Relaxed structures from a DFT study of B on Si's site next to C on N's site in Si3N4 (P63/m)

They can include metastable forms, forms that only their symmetry keeps from distorting, and reference structures, such as a clean host or a free molecule. Many lattices were held, and may come from another functional. Learned potentials proposed many of the starting structures, and made any amorphous part.

A supercell with the defect (1 B, 1 C, 47 N and 35 Si atoms, charge +2), relaxed in r2SCAN:
84
Lattice="3.8027 -6.5865 -5.8122 3.8027 6.5865 -5.8122 7.6055 0 5.8122" pbc="T T T"
N 9.842 -0.083 -9.428
N 6.599 2.178 -9.415
Si 9.875 -1.082 -8.055
N 8.559 -2.175 -7.988
Si 5.39 -1.529 -7.994
Si 7.391 2.672 -7.945
N 10.031 -0.217 -6.585
Si 9.84 1.53 -6.554
Si 7.79 -2.677 -6.516
N 6.212 -1.986 -6.526
Si 5.167 1.11 -6.529
N 6.587 2.133 -6.499
N 11.416 -2.196 -5.236
N 5.176 -4.558 -5.093
Si 3.58 -3.902 -5.074
N 8.613 -2.154 -5.083
Si 5.391 -1.554 -5.052
Si 12.993 -1.496 -5.129
Si 10.025 -1.157 -5.113
N 5.122 0.149 -5.101
N 12.823 0.221 -5.1
N 9.02 1.942 -5.092
N 4.798 4.403 -5.076
N 3.808 -2.206 -5.04
Si 7.394 2.445 -5.017
Si 6.107 5.539 -5.02
C 7.257 4.217 -4.258
N 7.609 -4.367 -3.654
N 10.402 -4.389 -3.662
N 13.803 -1.981 -3.669
N 10.031 -0.215 -3.65
Si 5.989 -4.958 -3.628
Si 7.813 -2.638 -3.617
N 6.215 -1.964 -3.56
N 2.398 -0.218 -3.614
Si 5.1 1.044 -3.628
Si 12.813 1.148 -3.622
Si 9.86 1.505 -3.641
N 6.628 1.799 -3.625
N 3.792 2.174 -3.633
N 11.431 2.202 -3.638
Si 3.96 3.882 -3.632
N 7.287 4.246 -2.917
Si 7.372 2.478 -2.251
Si 9.731 5.367 -2.277
Si 11.2 -3.905 -2.188
N 8.628 -2.163 -2.175
N 11.407 -2.198 -2.199
Si 10.034 -1.155 -2.186
N 12.824 0.193 -2.183
N 9.016 2.006 -2.194
N 5.197 -4.536 -2.15
Si 5.398 -1.515 -2.062
Si 2.446 -1.148 -2.146
N 5.094 0.171 -2.141
N 3.804 -2.208 -2.007
N 6.586 2.168 -0.764
N 10.087 4.663 -0.793
Si 8.984 -5.375 -0.706
N 7.604 -4.359 -0.738
N 10.4 -4.407 -0.729
Si 7.84 -2.643 -0.711
N 2.383 -0.2 -0.688
N 10.003 -0.205 -0.734
Si 5.158 1.141 -0.734
Si 2.202 1.543 -0.716
Si 9.824 1.51 -0.729
N 3.802 2.191 -0.699
N 11.414 2.179 -0.731
Si 11.665 3.863 -0.739
N 6.305 -1.803 -0.577
N 8.724 -2.222 0.704
B 5.997 -1.122 0.698
Si 10.071 -1.145 0.727
N 5.293 0.162 0.727
N 8.986 1.968 0.715
Si 7.411 2.674 0.69
N 6.421 -1.743 2.017
Si 7.916 -2.695 2.13
Si 5.185 1.209 2.134
Si 9.801 1.505 2.182
N 8.644 -2.181 3.629
N 5.218 0.272 3.615
N 8.973 1.957 3.633

A supercell with the defect (1 B, 1 C, 47 N and 35 Si atoms, charge +2), relaxed in HSE06:
84
Lattice="3.8027 -6.5865 -5.8122 3.8027 6.5865 -5.8122 7.6055 0 5.8122" pbc="T T T"
N 9.845 -0.083 -9.427
N 6.596 2.181 -9.415
Si 9.871 -1.084 -8.057
N 8.554 -2.173 -7.989
Si 5.39 -1.529 -7.994
Si 7.389 2.673 -7.946
N 10.031 -0.219 -6.588
Si 9.839 1.528 -6.554
Si 7.789 -2.678 -6.516
N 6.211 -1.986 -6.526
Si 5.164 1.109 -6.53
N 6.583 2.134 -6.5
N 11.416 -2.194 -5.239
N 5.174 -4.559 -5.091
Si 3.578 -3.9 -5.074
N 8.614 -2.155 -5.083
Si 5.392 -1.556 -5.051
Si 12.992 -1.495 -5.13
Si 10.026 -1.157 -5.115
N 5.121 0.148 -5.1
N 12.823 0.223 -5.1
N 9.017 1.939 -5.092
N 4.796 4.401 -5.075
N 3.81 -2.205 -5.037
Si 7.389 2.44 -5.017
Si 6.102 5.539 -5.018
C 7.247 4.212 -4.251
N 7.61 -4.367 -3.653
N 10.403 -4.385 -3.664
N 13.801 -1.981 -3.67
N 10.031 -0.215 -3.652
Si 5.989 -4.956 -3.626
Si 7.814 -2.64 -3.617
N 6.216 -1.965 -3.559
N 2.4 -0.217 -3.615
Si 5.096 1.041 -3.627
Si 12.811 1.148 -3.622
Si 9.858 1.504 -3.641
N 6.625 1.795 -3.626
N 3.79 2.174 -3.632
N 11.429 2.203 -3.638
Si 3.958 3.882 -3.633
N 7.274 4.238 -2.923
Si 7.369 2.474 -2.254
Si 9.753 5.376 -2.277
Si 11.2 -3.903 -2.188
N 8.63 -2.164 -2.174
N 11.408 -2.196 -2.199
Si 10.036 -1.154 -2.187
N 12.823 0.193 -2.183
N 9.012 2.002 -2.194
N 5.194 -4.538 -2.149
Si 5.4 -1.516 -2.061
Si 2.448 -1.146 -2.146
N 5.095 0.17 -2.14
N 3.805 -2.208 -2.005
N 6.585 2.171 -0.765
N 10.087 4.663 -0.795
Si 8.985 -5.372 -0.706
N 7.603 -4.359 -0.738
N 10.399 -4.403 -0.729
Si 7.841 -2.642 -0.71
N 2.383 -0.2 -0.687
N 10.005 -0.204 -0.735
Si 5.159 1.141 -0.733
Si 2.201 1.544 -0.715
Si 9.823 1.51 -0.729
N 3.802 2.19 -0.697
N 11.413 2.18 -0.731
Si 11.665 3.864 -0.736
N 6.309 -1.8 -0.574
N 8.727 -2.221 0.704
B 6.003 -1.118 0.698
Si 10.074 -1.143 0.726
N 5.299 0.163 0.727
N 8.985 1.968 0.715
Si 7.41 2.676 0.688
N 6.426 -1.739 2.015
Si 7.919 -2.695 2.129
Si 5.189 1.211 2.133
Si 9.8 1.506 2.183
N 8.64 -2.174 3.631
N 5.231 0.276 3.615
N 8.972 1.957 3.635

A supercell with the defect (1 B, 1 C, 47 N and 35 Si atoms, charge +2), relaxed in PBEsol:
84
Lattice="3.8027 -6.5865 -5.8122 3.8027 6.5865 -5.8122 7.6055 0 5.8122" pbc="T T T"
N 6.214 -1.991 -9.48
N 9.851 -0.068 -9.426
N 6.584 2.174 -9.416
Si 9.901 -1.067 -8.05
Si 5.399 -1.546 -7.994
Si 7.371 2.675 -7.947
N 10.039 -0.202 -6.578
Si 9.832 1.544 -6.552
Si 7.814 -2.681 -6.517
N 6.228 -1.997 -6.528
Si 5.161 1.099 -6.528
N 6.572 2.138 -6.499
N 11.413 -2.2 -5.24
N 5.166 -4.545 -5.095
Si 3.559 -3.903 -5.077
N 8.63 -2.152 -5.082
Si 5.402 -1.573 -5.053
Si 13 -1.517 -5.128
Si 10.036 -1.144 -5.109
N 5.124 0.134 -5.1
N 12.814 0.203 -5.098
N 9.009 1.955 -5.091
N 4.825 4.409 -5.078
N 3.809 -2.207 -5.041
Si 7.38 2.468 -5.017
Si 6.137 5.554 -5.022
C 7.279 4.234 -4.254
N 7.61 -4.368 -3.657
N 10.387 -4.405 -3.66
Si 5.982 -4.937 -3.628
Si 7.83 -2.644 -3.617
N 6.224 -1.982 -3.56
N 2.408 -0.201 -3.617
N 10.034 -0.202 -3.647
Si 5.091 1.033 -3.628
Si 12.8 1.134 -3.623
Si 9.851 1.52 -3.639
N 6.612 1.82 -3.623
N 3.797 2.177 -3.634
N 11.429 2.202 -3.637
Si 3.986 3.883 -3.633
N 7.329 4.272 -2.906
Si 9.667 5.31 -2.287
Si 11.184 -3.909 -2.188
N 8.642 -2.162 -2.173
N 11.409 -2.201 -2.203
Si 10.044 -1.144 -2.184
N 12.821 0.179 -2.182
N 9.01 2.025 -2.192
Si 7.361 2.495 -2.244
N 4.791 4.407 -2.176
N 5.186 -4.521 -2.148
Si 5.406 -1.537 -2.064
Si 2.455 -1.131 -2.149
N 5.093 0.154 -2.144
N 3.802 -2.207 -2.002
N 6.574 2.16 -0.759
N 10.086 4.641 -0.792
Si 8.969 -5.397 -0.708
N 7.603 -4.36 -0.739
N 10.385 -4.42 -0.732
Si 7.851 -2.646 -0.711
N 2.393 -0.182 -0.692
N 10.008 -0.19 -0.735
Si 5.15 1.121 -0.733
Si 9.821 1.527 -0.728
Si 2.197 1.561 -0.717
N 3.806 2.19 -0.699
N 11.417 2.181 -0.729
Si 11.682 3.866 -0.742
N 6.309 -1.817 -0.577
N 8.738 -2.218 0.703
B 5.989 -1.149 0.697
Si 10.082 -1.129 0.726
N 5.276 0.132 0.726
N 8.98 1.982 0.716
Si 7.394 2.671 0.694
N 6.413 -1.767 2.007
Si 7.926 -2.695 2.13
Si 5.171 1.184 2.134
Si 9.799 1.524 2.181
N 8.655 -2.172 3.625
N 5.189 0.244 3.615
N 8.967 1.971 3.632

A supercell with the defect (1 B, 1 C, 47 N and 35 Si atoms, charge +2), relaxed in RPBE:
84
Lattice="3.8027 -6.5865 -5.8122 3.8027 6.5865 -5.8122 7.6055 0 5.8122" pbc="T T T"
N 6.212 -1.987 -9.481
N 9.842 -0.07 -9.426
N 6.591 2.171 -9.416
Si 9.897 -1.068 -8.05
N 8.589 -2.176 -7.989
Si 5.398 -1.542 -7.994
Si 7.375 2.674 -7.946
N 10.036 -0.203 -6.578
Si 9.834 1.543 -6.552
Si 7.81 -2.679 -6.517
N 6.227 -1.991 -6.529
Si 5.165 1.101 -6.528
N 6.578 2.136 -6.497
N 11.412 -2.2 -5.242
N 5.167 -4.549 -5.096
Si 3.563 -3.904 -5.077
N 8.624 -2.147 -5.082
Si 5.401 -1.569 -5.053
Si 12.997 -1.515 -5.129
Si 10.033 -1.145 -5.109
N 5.126 0.137 -5.1
N 12.82 0.205 -5.099
N 9.015 1.959 -5.091
N 4.817 4.412 -5.08
N 3.809 -2.207 -5.041
Si 7.386 2.466 -5.016
Si 6.131 5.552 -5.02
C 7.279 4.233 -4.256
N 7.61 -4.368 -3.657
Si 5.982 -4.94 -3.628
Si 7.827 -2.642 -3.617
N 6.223 -1.975 -3.56
N 2.404 -0.204 -3.616
N 10.03 -0.203 -3.648
Si 5.095 1.035 -3.628
Si 12.806 1.135 -3.623
Si 9.854 1.519 -3.639
N 6.623 1.809 -3.622
N 3.799 2.178 -3.634
N 11.432 2.202 -3.636
Si 3.981 3.886 -3.633
N 7.339 4.274 -2.9
Si 9.656 5.308 -2.29
Si 11.187 -3.911 -2.189
N 8.637 -2.159 -2.174
N 11.408 -2.201 -2.204
Si 10.041 -1.145 -2.185
N 12.828 0.182 -2.182
N 9.015 2.025 -2.191
Si 7.367 2.492 -2.244
N 5.189 -4.524 -2.148
Si 5.405 -1.533 -2.063
Si 2.454 -1.134 -2.148
N 5.094 0.157 -2.144
N 3.803 -2.207 -1.996
N 6.578 2.158 -0.76
N 10.079 4.641 -0.795
Si 8.973 -5.397 -0.709
N 7.605 -4.36 -0.739
N 10.39 -4.424 -0.733
Si 7.85 -2.645 -0.711
N 2.39 -0.185 -0.69
N 10.003 -0.193 -0.734
Si 5.151 1.124 -0.733
Si 9.822 1.524 -0.727
Si 2.198 1.557 -0.717
N 3.806 2.191 -0.7
N 11.418 2.181 -0.729
Si 11.675 3.868 -0.744
N 6.308 -1.816 -0.578
N 8.736 -2.218 0.704
B 5.99 -1.145 0.696
Si 10.08 -1.132 0.727
N 5.271 0.134 0.726
N 8.98 1.976 0.717
Si 7.396 2.669 0.694
N 6.411 -1.767 2.008
Si 7.923 -2.693 2.131
Si 5.172 1.186 2.134
Si 9.801 1.52 2.182
N 6.588 2.178 2.152
N 8.652 -2.17 3.626
N 5.184 0.243 3.615
N 8.967 1.965 3.632
